Relaxed structures from a DFT study of Cl substituting for Ru at the Σ7 (321)[-111] symmetric tilt grain boundary in CsCl-type RuAl

They can include metastable forms and reference structures, such as a clean host or a free molecule. Learned potentials proposed many of the starting structures, and made any amorphous part.

A slab (Al90ClRu89, net moment 8.2 μB), relaxed in r2SCAN with the first 24 atoms held:
180
Lattice="8.6113 -6.4441 0 6.889 6.4441 0 0 0 36.19" pbc="T T F"
Al 6.046 -1.102 15.931
Al 11.212 -1.102 15.931
Al 7.768 5.342 15.931
Ru 3.434 -1.059 16.024
Ru 8.601 -1.059 16.024
Ru 13.768 -1.059 16.024
Ru 1.659 0.991 17.229
Ru 6.826 0.991 17.229
Ru 11.992 0.991 17.229
Al 7.652 -5.491 17.29
Al 4.207 0.953 17.29
Al 9.374 0.953 17.29
Ru 6.867 -3.093 17.421
Ru 12.033 -3.093 17.421
Ru 8.589 3.351 17.421
Al 4.282 -3.061 17.555
Al 9.449 -3.061 17.555
Al 6.005 3.383 17.555
Ru 3.332 -0.911 18.633
Ru 8.499 -0.911 18.633
Ru 13.665 -0.911 18.633
Al 5.945 -0.894 18.704
Al 11.111 -0.894 18.704
Al 7.667 5.55 18.704
Al 7.63 -5.664 6.506
Al 4.186 0.781 6.506
Al 9.353 0.78 6.506
Ru 1.624 0.766 6.578
Ru 6.791 0.766 6.578
Ru 11.957 0.766 6.578
Ru 5.246 -1.435 7.225
Ru 10.412 -1.435 7.225
Ru 6.968 5.009 7.225
Al 2.676 -1.515 7.281
Al 7.843 -1.515 7.281
Al 13.01 -1.515 7.281
Ru 8.778 -3.811 7.876
Ru 5.334 2.633 7.876
Ru 10.5 2.633 7.876
Al 6.173 -3.742 7.994
Al 11.34 -3.742 7.994
Al 7.895 2.702 7.994
Ru 3.468 0.365 8.844
Ru 8.635 0.365 8.844
Ru 13.802 0.365 8.844
Al 0.883 0.329 8.906
Al 6.05 0.329 8.906
Al 11.217 0.329 8.906
Ru 6.952 -1.952 9.628
Ru 12.119 -1.952 9.628
Al 4.36 -1.944 9.615
Al 9.526 -1.944 9.615
Al 6.082 4.5 9.615
Ru 8.674 4.492 9.628
Al 7.852 -4.229 10.345
Al 4.407 2.215 10.345
Al 9.574 2.215 10.344
Ru 10.421 -4.228 10.375
Ru 6.976 2.216 10.375
Ru 12.143 2.216 10.375
Al 2.618 -0.107 11.221
Ru 5.199 -0.102 11.215
Al 7.785 -0.106 11.221
Ru 10.366 -0.102 11.215
Al 12.952 -0.106 11.221
Ru 6.921 6.342 11.215
Ru 3.466 -2.402 12.016
Al 6.037 -2.399 12.049
Ru 8.633 -2.402 12.016
Al 11.204 -2.399 12.049
Ru 5.189 4.042 12.016
Al 7.76 4.045 12.05
Al 9.552 -4.683 12.733
Al 6.108 1.761 12.733
Al 11.274 1.761 12.733
Ru 6.961 -4.68 12.751
Ru 3.517 1.764 12.751
Ru 8.684 1.764 12.751
Ru 1.738 -0.559 13.602
Al 4.332 -0.572 13.589
Ru 6.904 -0.559 13.602
Al 9.499 -0.572 13.589
Ru 12.071 -0.559 13.602
Al 14.666 -0.572 13.589
Al 7.702 -2.863 14.445
Al 4.257 3.581 14.445
Al 9.424 3.581 14.444
Ru 5.109 -2.897 14.514
Ru 10.275 -2.897 14.514
Ru 6.832 3.547 14.515
Al 2.777 1.297 15.032
Al 7.944 1.297 15.032
Al 13.11 1.296 15.032
Ru 8.77 -5.151 15.142
Ru 5.325 1.293 15.142
Ru 10.491 1.294 15.141
Ru 8.638 -4.946 19.434
Ru 5.192 1.496 19.433
Ru 10.358 1.494 19.436
Al 2.626 1.498 19.507
Al 7.792 1.492 19.508
Al 12.959 1.49 19.511
Ru 5.066 -2.691 20.148
Ru 6.789 3.754 20.147
Al 7.638 -2.707 20.177
Ru 10.234 -2.684 20.155
Al 4.193 3.741 20.172
Al 9.358 3.737 20.167
Ru 1.687 -0.375 21.022
Al 4.281 -0.355 21.025
Ru 6.854 -0.379 21.026
Al 9.449 -0.359 21.037
Ru 12.019 -0.38 21.035
Al 14.613 -0.36 21.024
Ru 6.862 -4.515 21.837
Al 9.451 -4.516 21.842
Ru 3.419 1.942 21.831
Al 6.006 1.927 21.84
Ru 8.584 1.935 21.83
Al 11.168 1.917 21.842
Ru 3.398 -2.216 22.564
Al 5.967 -2.224 22.563
Ru 8.567 -2.216 22.586
Al 11.146 -2.216 22.61
Ru 5.119 4.23 22.577
Al 7.687 4.222 22.562
Ru 8.578 -6.359 23.418
Al 2.556 0.089 23.404
Ru 5.139 0.09 23.421
Al 7.73 0.088 23.416
Ru 10.307 0.077 23.442
Al 12.884 0.066 23.44
Al 7.729 -4.063 24.218
Ru 10.309 -4.059 24.222
Al 4.283 2.406 24.205
Ru 6.872 2.383 24.212
Al 9.453 2.383 24.2
Ru 12.03 2.375 24.214
Ru 6.831 -1.765 24.949
Ru 8.562 4.675 24.94
Al 4.251 -1.761 24.953
Al 9.427 -1.77 25.006
Al 5.977 4.69 24.971
Ru 12.009 -1.769 25.065
Al 0.859 0.548 25.81
Ru 13.761 0.536 25.833
Ru 3.435 0.56 25.793
Al 6.029 0.552 25.831
Ru 8.596 0.553 25.814
Al 11.189 0.535 25.859
Al 6.011 -3.598 26.589
Ru 8.592 -3.626 26.602
Al 11.163 -3.604 26.631
Ru 5.153 2.846 26.602
Ru 10.322 2.841 26.569
Al 7.743 2.853 26.603
Al 7.626 -1.327 27.247
Al 2.527 -1.34 27.254
Ru 5.095 -1.296 27.33
Ru 6.853 5.16 27.326
Al 12.873 -1.322 27.433
Ru 10.228 -1.295 27.48
Al 4.366 1.024 28.139
Al 9.506 1.111 28.208
Al 7.758 -5.458 28.256
Ru 1.789 0.939 28.254
Ru 6.942 1.009 28.316
Ru 12.092 1.019 28.275
Al 9.474 -3.282 28.921
Al 4.322 -3.151 28.919
Al 6.056 3.348 28.904
Ru 6.885 -3.084 28.971
Ru 8.623 3.396 28.989
Ru 8.523 -0.935 29.523
Ru 3.286 -0.85 29.593
Ru 13.752 -0.914 29.732
Al 5.854 -0.841 29.654
Al 7.579 5.619 29.691
Al 11.086 -0.732 29.756
Cl 12.257 -1.225 31.604

A slab (Al90ClRu89, net moment 8.4 μB), relaxed in r2SCAN with the first 24 atoms held:
180
Lattice="8.6113 -6.4441 0 6.889 6.4441 0 0 0 36.19" pbc="T T F"
Al 6.046 -1.102 15.931
Al 11.212 -1.102 15.931
Al 7.768 5.342 15.931
Ru 3.434 -1.059 16.024
Ru 8.601 -1.059 16.024
Ru 13.768 -1.059 16.024
Ru 1.659 0.991 17.229
Ru 6.826 0.991 17.229
Ru 11.992 0.991 17.229
Al 7.652 -5.491 17.29
Al 4.207 0.953 17.29
Al 9.374 0.953 17.29
Ru 6.867 -3.093 17.421
Ru 12.033 -3.093 17.421
Ru 8.589 3.351 17.421
Al 4.282 -3.061 17.555
Al 9.449 -3.061 17.555
Al 6.005 3.383 17.555
Ru 3.332 -0.911 18.633
Ru 8.499 -0.911 18.633
Ru 13.665 -0.911 18.633
Al 5.945 -0.894 18.704
Al 11.111 -0.894 18.704
Al 7.667 5.55 18.704
Cl 2.898 1.07 4.589
Al 4.199 0.803 6.422
Ru 1.471 0.778 6.54
Al 9.342 0.77 6.501
Al 14.428 0.783 6.456
Ru 6.781 0.737 6.6
Ru 11.922 0.757 6.58
Ru 5.267 -1.411 7.226
Ru 10.419 -1.449 7.236
Ru 6.98 5.059 7.224
Al 7.865 -1.552 7.282
Al 2.692 -1.523 7.293
Al 13.017 -1.53 7.278
Ru 8.795 -3.87 7.855
Ru 5.34 2.625 7.864
Ru 10.504 2.631 7.877
Al 6.172 -3.738 7.983
Al 11.351 -3.739 8.015
Al 7.896 2.724 7.979
Ru 3.473 0.374 8.783
Ru 8.625 0.362 8.837
Ru 13.805 0.367 8.835
Al 6.048 0.332 8.939
Al 11.218 0.326 8.912
Al 0.896 0.314 8.956
Ru 6.96 -1.959 9.627
Al 9.53 -1.954 9.61
Ru 12.124 -1.95 9.636
Al 4.362 -1.938 9.613
Al 6.084 4.503 9.61
Ru 8.682 4.486 9.634
Al 7.852 -4.236 10.346
Al 4.405 2.208 10.338
Al 9.576 2.208 10.341
Ru 10.423 -4.229 10.383
Ru 6.98 2.221 10.375
Ru 12.144 2.218 10.373
Al 2.625 -0.102 11.201
Ru 5.193 -0.103 11.221
Al 7.782 -0.106 11.22
Ru 10.361 -0.105 11.215
Al 12.951 -0.101 11.215
Ru 6.918 6.337 11.231
Ru 3.464 -2.401 12.014
Al 6.037 -2.402 12.049
Ru 8.633 -2.403 12.013
Ru 5.188 4.042 12.013
Al 11.204 -2.4 12.053
Al 7.76 4.042 12.055
Al 9.553 -4.681 12.737
Ru 3.518 1.764 12.749
Al 6.109 1.762 12.732
Al 11.276 1.761 12.73
Ru 6.962 -4.681 12.752
Ru 8.687 1.763 12.75
Ru 1.738 -0.558 13.598
Al 4.331 -0.574 13.591
Ru 6.903 -0.559 13.6
Al 9.498 -0.575 13.589
Ru 12.071 -0.558 13.6
Al 14.663 -0.577 13.598
Al 7.703 -2.862 14.443
Al 4.259 3.581 14.443
Al 9.425 3.582 14.444
Ru 5.109 -2.899 14.515
Ru 10.277 -2.898 14.516
Ru 6.834 3.544 14.517
Al 2.778 1.296 15.031
Al 7.945 1.294 15.031
Al 13.111 1.296 15.033
Ru 8.771 -5.152 15.143
Ru 5.326 1.292 15.142
Ru 10.492 1.293 15.14
Ru 8.639 -4.947 19.433
Ru 5.193 1.497 19.433
Ru 10.358 1.495 19.436
Al 2.626 1.497 19.508
Al 7.792 1.492 19.508
Al 12.959 1.489 19.512
Ru 5.067 -2.691 20.147
Ru 6.789 3.755 20.148
Al 7.637 -2.709 20.172
Ru 10.235 -2.685 20.155
Al 4.193 3.74 20.174
Al 9.358 3.737 20.168
Ru 1.688 -0.376 21.024
Al 4.282 -0.356 21.025
Ru 6.855 -0.381 21.026
Al 9.449 -0.357 21.033
Ru 12.019 -0.379 21.034
Al 14.614 -0.361 21.025
Ru 6.863 -4.515 21.838
Al 9.452 -4.518 21.84
Ru 3.419 1.939 21.832
Al 6.007 1.926 21.839
Ru 8.585 1.936 21.83
Al 11.17 1.921 21.843
Ru 3.397 -2.214 22.567
Al 5.967 -2.224 22.567
Ru 8.564 -2.219 22.575
Al 11.145 -2.217 22.608
Ru 5.12 4.227 22.577
Al 7.689 4.224 22.568
Ru 8.576 -6.357 23.421
Al 2.555 0.084 23.41
Ru 5.138 0.09 23.423
Al 7.729 0.085 23.413
Ru 10.306 0.081 23.437
Al 12.883 0.065 23.438
Al 7.73 -4.058 24.219
Ru 10.309 -4.064 24.219
Al 4.281 2.402 24.207
Ru 6.872 2.381 24.211
Al 9.454 2.388 24.2
Ru 12.032 2.377 24.218
Al 4.251 -1.759 24.957
Ru 6.83 -1.763 24.957
Al 9.421 -1.77 24.975
Al 5.975 4.69 24.97
Ru 8.558 4.676 24.956
Ru 12.004 -1.775 25.061
Al 0.854 0.549 25.816
Ru 13.76 0.538 25.825
Ru 3.435 0.556 25.802
Al 6.028 0.552 25.834
Ru 8.596 0.551 25.808
Al 11.192 0.54 25.852
Al 6.017 -3.601 26.604
Ru 8.602 -3.604 26.596
Al 11.167 -3.617 26.627
Ru 5.155 2.846 26.604
Ru 10.326 2.842 26.569
Al 7.742 2.851 26.602
Al 2.523 -1.347 27.275
Ru 5.094 -1.295 27.34
Al 7.616 -1.311 27.268
Ru 6.841 5.153 27.336
Ru 10.215 -1.299 27.437
Al 12.87 -1.322 27.407
Al 7.771 -5.418 28.211
Al 4.365 1.029 28.151
Al 9.513 1.094 28.188
Ru 1.781 0.931 28.257
Ru 6.944 1.025 28.313
Ru 12.098 1.014 28.283
Al 9.492 -3.297 28.931
Al 4.329 -3.156 28.927
Al 6.037 3.353 28.923
Ru 6.903 -3.078 28.985
Ru 8.621 3.359 28.985
Ru 8.625 -0.964 29.531
Ru 3.335 -0.861 29.604
Al 5.918 -0.837 29.648
Al 11.234 -0.888 29.683
Ru 13.762 -0.822 29.695
Al 7.643 5.579 29.687
